Relaxed structures from a DFT study of C on O's site next to Mg on Hf's site in HfO2 (P21/c); at a 3-fold site of O

They can include metastable forms, forms that only their symmetry keeps from distorting, and reference structures, such as a clean host or a free molecule. Many lattices were held, and may come from another functional. Learned potentials proposed many of the starting structures, and made any amorphous part.

A supercell with the defect (1 C, 31 Hf, 1 Mg and 63 O atoms, charge +1, net moment 1 μB), relaxed in r2SCAN:
96
Lattice="1.7293 0 -10.4475 9.3624 0 5.2101 -5.1136 -10.3633 0.0068" pbc="T T T"
O -1.406 -8.104 -9.467
C -1.042 -6.733 -9.475
Hf 0.39 -2.377 -9.366
Hf -2.513 -10.15 -8.866
O 4.385 -0.742 -8.733
O 1.142 -9.091 -7.886
O 1.014 -3.837 -7.941
O 1.478 -6.472 -7.709
O 1.581 -1.293 -7.745
O -1.744 -9.486 -7.03
O 3.319 -4.315 -7.032
Hf 5.024 -5.389 -6.786
Hf 5.116 -0.182 -6.77
Hf 0.044 -5.372 -6.675
Hf 2.172 -8.012 -6.322
Hf 2.207 -2.782 -6.31
Hf 7.298 -2.818 -6.335
O 3.858 -6.918 -6.064
O 3.921 -1.712 -6.063
O -1.203 -6.863 -6.033
O 5.706 -3.898 -5.357
O 0.597 -9.106 -5.315
O 5.835 -9.107 -5.325
O 0.646 -3.941 -5.318
O 6.065 -6.402 -5.188
O 1.107 -6.441 -5.082
O 1.11 -1.253 -5.106
O 6.233 -1.251 -5.125
O 8.08 -3.56 -4.479
O 2.931 -8.666 -4.429
O -2.179 -8.65 -4.428
O 2.926 -3.43 -4.409
Hf 4.618 -7.554 -4.151
Hf -0.462 -7.568 -4.121
Hf -0.446 -2.39 -4.134
Hf 4.645 -2.341 -4.146
Hf 6.779 -4.957 -3.786
Hf 1.752 -10.158 -3.693
Hf -3.353 -10.137 -3.685
Hf 1.772 -4.966 -3.675
O 3.48 -6.044 -3.423
O 8.582 -0.896 -3.412
O 3.481 -0.832 -3.407
O -1.729 -6.205 -3.233
O 0.193 -9.024 -2.716
O 5.28 -9.023 -2.725
O 0.177 -3.866 -2.698
O 5.291 -3.844 -2.737
O 0.669 -6.506 -2.508
O 5.796 -6.514 -2.533
O 0.706 -1.337 -2.492
O 5.797 -1.346 -2.507
O 7.669 -4.393 -1.953
O 2.498 -9.513 -1.797
O 2.503 -4.32 -1.785
O -2.581 -9.391 -1.724
Hf -0.865 -5.369 -1.492
Hf 4.232 -5.405 -1.522
Hf 4.254 -0.215 -1.504
Hf 9.325 -0.21 -1.529
Hf 1.319 -7.986 -1.087
Hf 6.439 -7.974 -1.098
Hf 6.472 -2.858 -1.125
Hf 1.342 -2.799 -1.069
O 3.065 -6.926 -0.829
O 8.182 -1.762 -0.825
O 3.057 -1.717 -0.815
O -2.361 -6.548 -0.397
O -0.193 -9.157 -0.107
O 4.872 -9.108 -0.111
O -0.243 -3.909 -0.098
O 4.884 -3.927 -0.12
O 0.258 -6.431 0.05
O 5.369 -6.439 0.097
O 0.237 -1.25 0.126
O 5.401 -1.307 0.096
O 7.264 -3.584 0.711
O 2.069 -8.642 0.819
O 2.054 -3.431 0.836
Hf 3.777 -7.559 1.065
Hf 3.796 -2.374 1.071
Mg -0.867 -7.727 1.17
Hf 0.916 -10.182 1.531
Hf 0.849 -4.982 1.504
Hf 6.011 -4.972 1.526
O 2.584 -6.045 1.773
O 7.737 -0.925 1.813
O 4.438 -9.033 2.498
O 4.437 -3.872 2.481
O 4.894 -6.52 2.702
O 4.913 -1.369 2.7
O 6.796 -4.24 3.341
O 1.694 -9.502 3.428
Hf 8.483 -0.242 3.697
Hf 5.496 -7.955 4.081
O 7.28 -1.716 4.425

A supercell with the defect (1 C, 31 Hf, 1 Mg and 63 O atoms, charge +1, net moment 1 μB), relaxed in HSE06:
96
Lattice="1.7293 0 -10.4475 9.3624 0 5.2101 -5.1136 -10.3633 0.0068" pbc="T T T"
O -1.378 -8.076 -9.492
C -1.035 -6.715 -9.51
Hf 0.379 -2.383 -9.367
Hf -2.527 -10.171 -8.854
O 4.371 -0.761 -8.715
O 1.155 -9.1 -7.886
O 1.023 -3.839 -7.945
O 1.468 -6.471 -7.697
O 1.57 -1.291 -7.734
O -1.737 -9.473 -7.048
O 3.33 -4.3 -7.049
Hf 5.019 -5.393 -6.786
Hf 5.112 -0.182 -6.77
Hf 0.042 -5.37 -6.669
Hf 2.178 -8.016 -6.32
Hf 2.214 -2.786 -6.305
Hf 7.301 -2.819 -6.339
O -1.21 -6.854 -6.022
O 3.844 -6.901 -6.042
O 3.91 -1.697 -6.045
O 5.717 -3.898 -5.365
O 0.608 -9.104 -5.32
O 5.858 -9.114 -5.324
O 0.656 -3.941 -5.323
O 6.053 -6.405 -5.184
O 1.094 -6.441 -5.074
O 1.098 -1.256 -5.097
O 6.221 -1.251 -5.118
O 8.082 -3.566 -4.495
O -2.171 -8.663 -4.442
O 2.945 -8.686 -4.447
O 2.938 -3.447 -4.426
Hf 4.614 -7.553 -4.15
Hf -0.467 -7.568 -4.12
Hf -0.453 -2.391 -4.133
Hf 4.643 -2.341 -4.145
Hf 6.784 -4.957 -3.792
Hf 1.756 -10.158 -3.692
Hf -3.35 -10.137 -3.684
Hf 1.776 -4.968 -3.674
O 3.469 -6.064 -3.405
O 8.574 -0.911 -3.393
O 3.472 -0.847 -3.392
O -1.732 -6.208 -3.23
O 0.202 -9.025 -2.721
O 5.287 -9.026 -2.728
O 0.189 -3.868 -2.704
O 5.301 -3.845 -2.743
O 0.659 -6.504 -2.502
O 5.789 -6.513 -2.53
O 0.695 -1.336 -2.483
O 5.787 -1.344 -2.501
O 7.676 -4.388 -1.966
O 2.507 -9.497 -1.813
O 2.514 -4.306 -1.802
O -2.574 -9.382 -1.738
Hf -0.866 -5.364 -1.496
Hf 4.229 -5.407 -1.523
Hf 4.25 -0.217 -1.504
Hf 9.315 -0.21 -1.525
Hf 1.32 -7.984 -1.084
Hf 6.444 -7.975 -1.098
Hf 6.474 -2.86 -1.126
Hf 1.347 -2.801 -1.067
O 3.054 -6.909 -0.81
O 3.048 -1.704 -0.798
O 8.169 -1.749 -0.807
O -2.378 -6.523 -0.42
O -0.182 -9.162 -0.113
O 4.881 -9.107 -0.116
O -0.235 -3.91 -0.104
O 4.895 -3.928 -0.128
O 0.246 -6.433 0.051
O 5.358 -6.443 0.1
O 0.221 -1.261 0.136
O 5.389 -1.312 0.104
O 7.27 -3.594 0.695
O 2.079 -8.659 0.801
O 2.064 -3.451 0.817
Hf 3.772 -7.559 1.064
Hf 3.792 -2.375 1.071
Mg -0.873 -7.733 1.177
Hf 0.922 -10.184 1.532
Hf 0.849 -4.984 1.504
Hf 6.016 -4.972 1.524
O 2.569 -6.065 1.792
O 7.728 -0.941 1.831
O 4.449 -9.035 2.494
O 4.446 -3.876 2.473
O 4.882 -6.521 2.705
O 4.901 -1.37 2.706
O 6.808 -4.22 3.319
O 1.71 -9.485 3.41
Hf 8.48 -0.244 3.699
Hf 5.502 -7.956 4.078
O 7.267 -1.701 4.442

A supercell with the defect (1 C, 31 Hf, 1 Mg and 63 O atoms, charge +1, net moment 1 μB), relaxed in PBEsol:
96
Lattice="1.7293 0 -10.4475 9.3624 0 5.2101 -5.1136 -10.3633 0.0068" pbc="T T T"
O -1.444 -8.102 -9.469
C -1.055 -6.747 -9.478
Hf 0.394 -2.371 -9.365
Hf -2.515 -10.144 -8.865
O 4.383 -0.744 -8.727
O 1.142 -9.091 -7.88
O 1.016 -3.834 -7.936
O 1.494 -6.468 -7.698
O 1.582 -1.291 -7.747
O -1.74 -9.485 -7.03
O 3.325 -4.31 -7.034
Hf 5.027 -5.391 -6.787
Hf 5.12 -0.187 -6.766
Hf 0.048 -5.378 -6.674
Hf 2.175 -8.017 -6.316
Hf 2.205 -2.785 -6.309
Hf 7.295 -2.823 -6.334
O 3.861 -6.916 -6.059
O 3.918 -1.711 -6.058
O -1.203 -6.864 -6.03
O 5.707 -3.899 -5.356
O 0.6 -9.108 -5.31
O 5.825 -9.111 -5.329
O 0.647 -3.943 -5.314
O 6.072 -6.401 -5.194
O 1.107 -6.441 -5.08
O 1.11 -1.251 -5.108
O 6.233 -1.251 -5.126
O 8.084 -3.559 -4.478
O 2.935 -8.664 -4.426
O -2.177 -8.649 -4.428
O 2.927 -3.429 -4.41
Hf 4.625 -7.549 -4.15
Hf -0.461 -7.562 -4.12
Hf -0.443 -2.385 -4.134
Hf 4.648 -2.338 -4.144
Hf 6.785 -4.954 -3.787
Hf 1.75 -10.153 -3.692
Hf -3.355 -10.132 -3.685
Hf 1.771 -4.961 -3.674
O 3.48 -6.043 -3.422
O 8.581 -0.894 -3.411
O 3.48 -0.831 -3.406
O -1.731 -6.203 -3.233
O 0.193 -9.023 -2.713
O 5.28 -9.022 -2.721
O 0.176 -3.867 -2.693
O 5.292 -3.845 -2.735
O 0.667 -6.507 -2.509
O 5.798 -6.515 -2.537
O 0.705 -1.34 -2.496
O 5.797 -1.347 -2.508
O 7.671 -4.394 -1.95
O 2.5 -9.514 -1.796
O 2.506 -4.32 -1.787
O -2.582 -9.393 -1.727
Hf -0.863 -5.372 -1.492
Hf 4.237 -5.409 -1.524
Hf 4.256 -0.219 -1.504
Hf 9.327 -0.214 -1.528
Hf 1.318 -7.99 -1.088
Hf 6.438 -7.979 -1.098
Hf 6.471 -2.863 -1.126
Hf 1.34 -2.803 -1.069
O 3.064 -6.926 -0.83
O 8.181 -1.763 -0.823
O 3.054 -1.715 -0.813
O -2.366 -6.558 -0.389
O -0.193 -9.157 -0.106
O 4.873 -9.108 -0.11
O -0.244 -3.906 -0.095
O 4.886 -3.927 -0.119
O 0.262 -6.422 0.046
O 5.369 -6.437 0.093
O 5.399 -1.306 0.094
O 0.238 -1.249 0.125
O 7.265 -3.579 0.714
O 2.066 -8.637 0.819
O 2.057 -3.43 0.833
Hf 3.778 -7.553 1.062
Hf 3.799 -2.367 1.071
Mg -0.851 -7.712 1.179
Hf 0.914 -10.178 1.532
Hf 0.85 -4.972 1.505
Hf 6.009 -4.967 1.524
O 2.583 -6.042 1.773
O 7.734 -0.924 1.812
O 4.434 -9.034 2.496
O 4.439 -3.87 2.482
O 4.892 -6.521 2.694
O 4.914 -1.369 2.699
O 6.795 -4.246 3.345
O 1.695 -9.502 3.427
Hf 8.483 -0.248 3.696
Hf 5.485 -7.963 4.073
O 7.278 -1.718 4.426

A supercell with the defect (1 C, 31 Hf, 1 Mg and 63 O atoms, charge +1, net moment 1 μB), relaxed in RPBE:
96
Lattice="1.7293 0 -10.4475 9.3624 0 5.2101 -5.1136 -10.3633 0.0068" pbc="T T T"
O -1.412 -8.093 -9.41
C -1.052 -6.721 -9.429
Hf 0.399 -2.374 -9.37
Hf -2.503 -10.146 -8.87
O 1.124 -9.081 -7.885
O 0.999 -3.837 -7.941
O 1.597 -1.301 -7.759
O 1.493 -6.479 -7.728
O -1.761 -9.519 -6.999
O 3.294 -4.354 -6.999
Hf 5.028 -5.387 -6.787
Hf 5.122 -0.183 -6.771
Hf 0.043 -5.382 -6.695
Hf 2.169 -8.01 -6.325
Hf 2.201 -2.785 -6.314
Hf 7.295 -2.819 -6.333
O 3.887 -6.955 -6.1
O -1.194 -6.883 -6.055
O 3.942 -1.747 -6.099
O 5.692 -3.901 -5.35
O 0.585 -9.113 -5.31
O 5.83 -9.103 -5.317
O 0.631 -3.951 -5.317
O 6.081 -6.4 -5.194
O 1.121 -6.442 -5.098
O 6.249 -1.251 -5.134
O 1.127 -1.247 -5.118
O 8.076 -3.548 -4.458
O -2.191 -8.632 -4.41
O 2.91 -8.634 -4.398
O 2.903 -3.398 -4.381
Hf 4.622 -7.555 -4.151
Hf -0.458 -7.567 -4.126
Hf -0.439 -2.389 -4.139
Hf 4.647 -2.342 -4.148
Hf 6.78 -4.957 -3.78
Hf 1.748 -10.158 -3.694
Hf -3.355 -10.134 -3.685
Hf 1.768 -4.965 -3.681
O 3.501 -6.01 -3.458
O 8.6 -0.87 -3.442
O 3.5 -0.805 -3.435
O -1.729 -6.209 -3.235
O 0.182 -9.02 -2.71
O 5.268 -9.022 -2.719
O 0.162 -3.863 -2.693
O 5.274 -3.841 -2.727
O 0.682 -6.51 -2.52
O 5.805 -6.517 -2.537
O 5.812 -1.351 -2.517
O 0.724 -1.34 -2.503
O 7.656 -4.405 -1.934
O 2.479 -9.547 -1.765
O 2.481 -4.352 -1.755
O -2.582 -9.397 -1.697
Hf -0.86 -5.372 -1.493
Hf 4.234 -5.405 -1.523
Hf 4.26 -0.214 -1.505
Hf 9.331 -0.212 -1.532
Hf 1.32 -7.987 -1.089
Hf 6.434 -7.977 -1.1
Hf 6.47 -2.858 -1.126
Hf 1.339 -2.798 -1.071
O 3.088 -6.96 -0.862
O 8.204 -1.79 -0.855
O 3.076 -1.743 -0.846
O -2.342 -6.553 -0.355
O -0.211 -9.152 -0.103
O 4.857 -9.112 -0.102
O -0.251 -3.911 -0.093
O 4.869 -3.927 -0.11
O 0.275 -6.429 0.041
O 5.383 -6.435 0.091
O 5.419 -1.302 0.087
O 0.255 -1.241 0.115
O 7.258 -3.57 0.731
O 2.047 -8.608 0.851
O 2.033 -3.393 0.871
Hf 3.782 -7.559 1.066
Hf 3.799 -2.371 1.069
Mg -0.874 -7.719 1.16
Hf 0.909 -10.178 1.53
Hf 0.85 -4.982 1.501
Hf 6.008 -4.972 1.528
O 2.613 -6.007 1.736
O 2.685 -0.702 1.674
O 7.756 -0.895 1.781
O 4.428 -9.028 2.509
O 4.426 -3.867 2.489
O 4.911 -6.523 2.699
O 4.929 -1.371 2.69
O 6.786 -4.261 3.363
O 1.672 -9.531 3.458
Hf 8.488 -0.238 3.693
Hf 5.503 -7.949 4.092
O 7.299 -1.74 4.396
